Relaxed structures from a DFT study of Pt(PF3)4 adsorbed on Si-terminated PtSi(011) (axes b < a < c)

They can include metastable forms and reference structures, such as a clean host or a free molecule. Learned potentials proposed many of the starting structures, and made any amorphous part.

A slab (F12P4Pt49Si48), relaxed in rev-vdW-DF2 with the first 48 atoms held:
113
Lattice="13.2958 0 0 -5.9615 11.8844 0 0 0 27.5" pbc="T T F"
Si 6.135 1.099 6
Si 12.101 1.52 6
Si 1.321 4.07 6
Si 7.286 4.491 6
Si -3.494 7.041 6
Si 2.472 7.462 6
Si 4.988 10.012 6
Si -2.342 10.433 6
Pt 3.877 0.831 6.859
Pt 8.06 2.352 6.859
Pt -0.938 3.802 6.859
Pt 3.245 5.323 6.859
Pt 7.544 6.773 6.859
Pt -1.569 8.294 6.859
Pt 2.729 9.744 6.859
Pt 6.912 11.265 6.859
Pt 10.164 0.376 7.21
Pt 1.167 1.826 7.21
Pt 5.35 3.347 7.21
Pt 9.648 4.797 7.21
Pt 0.535 6.318 7.21
Pt 4.834 7.768 7.21
Pt -4.279 9.289 7.21
Pt 0.019 10.739 7.21
Si 7.906 0.108 8.069
Si 10.422 2.658 8.069
Si 3.091 3.079 8.069
Si 5.607 5.629 8.069
Si -1.723 6.051 8.069
Si 0.793 8.601 8.069
Si 6.758 9.022 8.069
Si -4.021 11.572 8.069
Si 4.608 0.151 9.099
Si 7.124 2.701 9.099
Si -0.206 3.122 9.099
Si 2.31 5.672 9.099
Si 8.275 6.093 9.099
Si -2.505 8.643 9.099
Si 3.461 9.065 9.099
Si 5.977 11.615 9.099
Pt 0.567 0.984 9.958
Pt 4.866 2.433 9.958
Pt 9.049 3.955 9.958
Pt 0.051 5.405 9.958
Pt 4.234 6.926 9.958
Pt 8.533 8.376 9.958
Pt -0.58 9.897 9.958
Pt 3.719 11.347 9.958
Pt 6.953 0.473 10.267
Pt 11.175 1.971 10.267
Pt 2.138 3.444 10.265
Pt 6.361 4.942 10.266
Pt -2.675 6.416 10.265
Pt 1.547 7.913 10.267
Pt 5.805 9.387 10.264
Pt -3.268 10.884 10.266
Si 2.846 1.302 11.119
Si 8.943 1.64 11.123
Si -1.97 4.273 11.121
Si 4.128 4.611 11.12
Si 6.513 7.245 11.116
Si -0.685 7.583 11.121
Si 1.697 10.216 11.123
Si 7.796 10.554 11.117
Si -0.438 1.228 12.286
Si 5.535 1.645 12.29
Si 8.047 4.196 12.29
Si 0.717 4.619 12.289
Si 3.228 7.171 12.286
Si 9.202 7.587 12.288
Si -1.581 10.141 12.29
Si 4.387 10.559 12.29
Pt 10.535 0.984 13.048
Pt 1.544 2.432 13.047
Pt 5.72 3.955 13.046
Pt 10.028 5.4 13.046
Pt 5.214 8.37 13.045
Pt -3.908 9.897 13.043
Pt 0.905 6.928 13.051
Pt 0.4 11.343 13.052
Pt 3.577 0.43 13.198
Pt 7.836 1.903 13.203
Pt -1.237 3.401 13.201
Pt 3.019 4.874 13.199
Pt 7.245 6.369 13.193
Pt -1.792 7.846 13.199
Pt 2.432 9.343 13.201
Pt 6.69 10.815 13.196
Si 1.291 0.175 14.147
Si 4.959 6.117 14.145
Si 3.815 2.72 14.166
Si 9.778 3.142 14.165
Si -1.002 5.692 14.169
Si 7.489 8.658 14.167
Si 0.15 9.087 14.166
Si 2.671 11.633 14.171
F 8.999 5.64 16.699
F -2.651 8.533 16.693
F 4.928 8.529 16.9
F 6.638 5.457 17.013
F 6.095 10.613 16.972
F -3.704 10.655 17.009
P 7.896 6.078 17.736
P -3.59 9.257 17.732
P 5.984 9.277 17.803
Pt 7.854 8.208 18.464
F 8.123 4.932 18.796
F -2.487 9.649 18.789
F 4.993 9.794 18.915
P 7.884 8.195 20.715
F 7.918 6.814 21.476
F -4.22 8.897 21.471
F 6.693 8.859 21.505

A slab (F12P4Pt49Si48), relaxed in rev-vdW-DF2 with the first 48 atoms held:
113
Lattice="13.2958 0 0 -5.9615 11.8844 0 0 0 27.5" pbc="T T F"
Si 6.135 1.099 6
Si 12.101 1.52 6
Si 1.321 4.07 6
Si 7.286 4.491 6
Si -3.494 7.041 6
Si 2.472 7.462 6
Si 4.988 10.012 6
Si -2.342 10.433 6
Pt 3.877 0.831 6.859
Pt 8.06 2.352 6.859
Pt -0.938 3.802 6.859
Pt 3.245 5.323 6.859
Pt 7.544 6.773 6.859
Pt -1.569 8.294 6.859
Pt 2.729 9.744 6.859
Pt 6.912 11.265 6.859
Pt 10.164 0.376 7.21
Pt 1.167 1.826 7.21
Pt 5.35 3.347 7.21
Pt 9.648 4.797 7.21
Pt 0.535 6.318 7.21
Pt 4.834 7.768 7.21
Pt -4.279 9.289 7.21
Pt 0.019 10.739 7.21
Si 7.906 0.108 8.069
Si 10.422 2.658 8.069
Si 3.091 3.079 8.069
Si 5.607 5.629 8.069
Si -1.723 6.051 8.069
Si 0.793 8.601 8.069
Si 6.758 9.022 8.069
Si -4.021 11.572 8.069
Si 4.608 0.151 9.099
Si 7.124 2.701 9.099
Si -0.206 3.122 9.099
Si 2.31 5.672 9.099
Si 8.275 6.093 9.099
Si -2.505 8.643 9.099
Si 3.461 9.065 9.099
Si 5.977 11.615 9.099
Pt 0.567 0.984 9.958
Pt 4.866 2.433 9.958
Pt 9.049 3.955 9.958
Pt 0.051 5.405 9.958
Pt 4.234 6.926 9.958
Pt 8.533 8.376 9.958
Pt -0.58 9.897 9.958
Pt 3.719 11.347 9.958
Pt 6.952 0.473 10.265
Pt 11.175 1.971 10.266
Pt 2.139 3.445 10.265
Pt 6.361 4.942 10.267
Pt -2.677 6.416 10.264
Pt 1.547 7.913 10.265
Pt 5.806 9.387 10.267
Pt -3.268 10.884 10.267
Si 2.844 1.302 11.121
Si 8.943 1.64 11.119
Si -1.968 4.274 11.116
Si 4.129 4.612 11.121
Si 6.511 7.245 11.123
Si -0.686 7.583 11.117
Si 1.699 10.216 11.12
Si 7.796 10.554 11.123
Si -0.435 1.224 12.29
Si 5.531 1.648 12.289
Si 8.042 4.2 12.286
Si 0.72 4.616 12.288
Si 3.233 7.17 12.29
Si 9.201 7.588 12.29
Si -1.585 10.141 12.286
Si 4.387 10.558 12.29
Pt 10.534 0.984 13.046
Pt 1.547 2.429 13.047
Pt 10.028 5.399 13.044
Pt 0.907 6.926 13.043
Pt -3.908 9.897 13.048
Pt 0.397 11.345 13.047
Pt 5.719 3.957 13.051
Pt 5.214 8.371 13.052
Pt 3.577 0.429 13.2
Pt 7.833 1.903 13.199
Pt -1.236 3.398 13.193
Pt 3.022 4.875 13.198
Pt 7.246 6.372 13.201
Pt -1.792 7.843 13.196
Pt 2.43 9.343 13.198
Pt 6.689 10.816 13.203
Si 9.773 3.146 14.144
Si 0.144 9.088 14.149
Si 1.297 0.17 14.164
Si 3.813 2.721 14.169
Si -0.993 5.687 14.166
Si 4.964 6.116 14.167
Si 7.485 8.662 14.171
Si 2.667 11.634 14.167
F 0.393 2.609 16.695
F 2.135 5.448 16.683
F 9.721 5.604 16.893
F 1.139 7.601 16.975
F -2.363 7.661 16.968
F 11.331 2.484 17.055
P 1.217 6.209 17.715
P -0.679 3.08 17.75
P -2.505 6.328 17.798
Pt -0.66 5.216 18.461
F -0.459 1.938 18.815
F 2.331 6.585 18.765
F 9.81 6.867 18.909
P -0.62 5.219 20.713
F -0.632 3.844 21.483
F -1.783 5.93 21.503
F 0.6 5.883 21.458

A slab (F12P4Pt49Si48), relaxed in rev-vdW-DF2 with the first 48 atoms held:
113
Lattice="13.2958 0 0 -5.9615 11.8844 0 0 0 27.5" pbc="T T F"
Si 6.135 1.099 6
Si 12.101 1.52 6
Si 1.321 4.07 6
Si 7.286 4.491 6
Si -3.494 7.041 6
Si 2.472 7.462 6
Si 4.988 10.012 6
Si -2.342 10.433 6
Pt 3.877 0.831 6.859
Pt 8.06 2.352 6.859
Pt -0.938 3.802 6.859
Pt 3.245 5.323 6.859
Pt 7.544 6.773 6.859
Pt -1.569 8.294 6.859
Pt 2.729 9.744 6.859
Pt 6.912 11.265 6.859
Pt 10.164 0.376 7.21
Pt 1.167 1.826 7.21
Pt 5.35 3.347 7.21
Pt 9.648 4.797 7.21
Pt 0.535 6.318 7.21
Pt 4.834 7.768 7.21
Pt -4.279 9.289 7.21
Pt 0.019 10.739 7.21
Si 7.906 0.108 8.069
Si 10.422 2.658 8.069
Si 3.091 3.079 8.069
Si 5.607 5.629 8.069
Si -1.723 6.051 8.069
Si 0.793 8.601 8.069
Si 6.758 9.022 8.069
Si -4.021 11.572 8.069
Si 4.608 0.151 9.099
Si 7.124 2.701 9.099
Si -0.206 3.122 9.099
Si 2.31 5.672 9.099
Si 8.275 6.093 9.099
Si -2.505 8.643 9.099
Si 3.461 9.065 9.099
Si 5.977 11.615 9.099
Pt 0.567 0.984 9.958
Pt 4.866 2.433 9.958
Pt 9.049 3.955 9.958
Pt 0.051 5.405 9.958
Pt 4.234 6.926 9.958
Pt 8.533 8.376 9.958
Pt -0.58 9.897 9.958
Pt 3.719 11.347 9.958
Pt 6.952 0.473 10.265
Pt 11.175 1.971 10.266
Pt 2.139 3.445 10.265
Pt 6.361 4.942 10.267
Pt -2.677 6.416 10.264
Pt 1.547 7.913 10.266
Pt 5.806 9.387 10.267
Pt -3.268 10.884 10.267
Si 2.844 1.302 11.121
Si 8.943 1.64 11.12
Si -1.969 4.274 11.116
Si 4.129 4.612 11.121
Si 6.511 7.245 11.123
Si -0.686 7.583 11.117
Si 1.699 10.216 11.119
Si 7.796 10.554 11.123
Si -0.435 1.224 12.29
Si 5.531 1.648 12.289
Si 8.043 4.2 12.286
Si 0.72 4.616 12.288
Si 3.233 7.17 12.29
Si 9.202 7.588 12.29
Si -1.585 10.142 12.286
Si 4.388 10.558 12.29
Pt 10.534 0.984 13.046
Pt 1.547 2.429 13.046
Pt 10.029 5.399 13.045
Pt 0.907 6.926 13.043
Pt -3.908 9.897 13.048
Pt 0.397 11.345 13.047
Pt 5.72 3.957 13.051
Pt 5.214 8.371 13.052
Pt 3.577 0.43 13.201
Pt 7.834 1.903 13.199
Pt -1.236 3.398 13.192
Pt 3.022 4.875 13.198
Pt 7.247 6.372 13.201
Pt -1.792 7.843 13.197
Pt 2.43 9.343 13.198
Pt 6.689 10.816 13.203
Si 9.774 3.146 14.146
Si 0.144 9.089 14.147
Si 1.297 0.17 14.164
Si 3.813 2.721 14.169
Si -0.993 5.687 14.167
Si 4.965 6.116 14.166
Si 7.485 8.662 14.171
Si 2.668 11.634 14.166
F 0.572 2.678 16.695
F 2.179 5.584 16.691
F 9.758 5.528 16.909
F 11.505 2.474 16.988
F -2.388 7.621 16.982
F 1.104 7.694 17.013
P -0.544 3.1 17.726
P 1.234 6.296 17.734
P -2.487 6.283 17.811
Pt -0.607 5.226 18.464
F -0.317 1.951 18.781
F 2.334 6.698 18.79
F 9.817 6.789 18.927
P -0.572 5.2 20.715
F -0.538 3.815 21.467
F -1.761 5.86 21.511
F 0.622 5.896 21.474

A slab (F12P4Pt49Si48), relaxed in rev-vdW-DF2 with the first 48 atoms held:
113
Lattice="13.2958 0 0 -5.9615 11.8844 0 0 0 27.5" pbc="T T F"
Si 6.135 1.099 6
Si 12.101 1.52 6
Si 1.321 4.07 6
Si 7.286 4.491 6
Si -3.494 7.041 6
Si 2.472 7.462 6
Si 4.988 10.012 6
Si -2.342 10.433 6
Pt 3.877 0.831 6.859
Pt 8.06 2.352 6.859
Pt -0.938 3.802 6.859
Pt 3.245 5.323 6.859
Pt 7.544 6.773 6.859
Pt -1.569 8.294 6.859
Pt 2.729 9.744 6.859
Pt 6.912 11.265 6.859
Pt 10.164 0.376 7.21
Pt 1.167 1.826 7.21
Pt 5.35 3.347 7.21
Pt 9.648 4.797 7.21
Pt 0.535 6.318 7.21
Pt 4.834 7.768 7.21
Pt -4.279 9.289 7.21
Pt 0.019 10.739 7.21
Si 7.906 0.108 8.069
Si 10.422 2.658 8.069
Si 3.091 3.079 8.069
Si 5.607 5.629 8.069
Si -1.723 6.051 8.069
Si 0.793 8.601 8.069
Si 6.758 9.022 8.069
Si -4.021 11.572 8.069
Si 4.608 0.151 9.099
Si 7.124 2.701 9.099
Si -0.206 3.122 9.099
Si 2.31 5.672 9.099
Si 8.275 6.093 9.099
Si -2.505 8.643 9.099
Si 3.461 9.065 9.099
Si 5.977 11.615 9.099
Pt 0.567 0.984 9.958
Pt 4.866 2.433 9.958
Pt 9.049 3.955 9.958
Pt 0.051 5.405 9.958
Pt 4.234 6.926 9.958
Pt 8.533 8.376 9.958
Pt -0.58 9.897 9.958
Pt 3.719 11.347 9.958
Pt 6.953 0.473 10.267
Pt 11.175 1.971 10.267
Pt 2.138 3.444 10.265
Pt 6.361 4.942 10.266
Pt -2.675 6.416 10.265
Pt 1.546 7.913 10.267
Pt 5.804 9.387 10.264
Pt -3.268 10.884 10.266
Si 2.846 1.302 11.119
Si 8.943 1.641 11.123
Si -1.97 4.274 11.121
Si 4.128 4.611 11.12
Si 6.513 7.246 11.116
Si -0.685 7.583 11.121
Si 1.697 10.216 11.123
Si 7.796 10.554 11.117
Si -0.439 1.229 12.285
Si 5.535 1.645 12.29
Si 8.047 4.196 12.29
Si 0.716 4.62 12.289
Si 3.228 7.171 12.286
Si 9.202 7.588 12.288
Si -1.581 10.141 12.29
Si 4.387 10.559 12.29
Pt 10.534 0.985 13.048
Pt 1.543 2.432 13.047
Pt 5.719 3.955 13.046
Pt 10.028 5.4 13.046
Pt 5.214 8.371 13.045
Pt -3.908 9.897 13.044
Pt 0.905 6.928 13.051
Pt 0.4 11.343 13.052
Pt 3.577 0.43 13.198
Pt 7.836 1.903 13.203
Pt -1.238 3.401 13.201
Pt 3.019 4.874 13.198
Pt 7.245 6.37 13.192
Pt -1.792 7.846 13.199
Pt 2.432 9.343 13.201
Pt 6.689 10.815 13.196
Si 1.291 0.176 14.145
Si 4.959 6.117 14.145
Si 3.814 2.72 14.166
Si 9.777 3.143 14.166
Si -1.003 5.692 14.169
Si 7.488 8.659 14.167
Si 0.15 9.087 14.166
Si 2.671 11.633 14.171
F 9.113 5.735 16.695
F -2.655 8.699 16.705
F 4.923 8.487 16.896
F 6.753 5.475 16.961
F 6.034 10.601 16.962
F -3.78 10.777 17.063
P 7.976 6.128 17.715
P 5.958 9.266 17.796
P -3.619 9.368 17.757
Pt 7.855 8.248 18.462
F 8.218 4.98 18.768
F -2.533 9.775 18.825
F 4.953 9.759 18.907
P 7.866 8.211 20.713
F 7.927 6.824 21.459
F 6.652 8.837 21.499
F -4.262 8.934 21.488
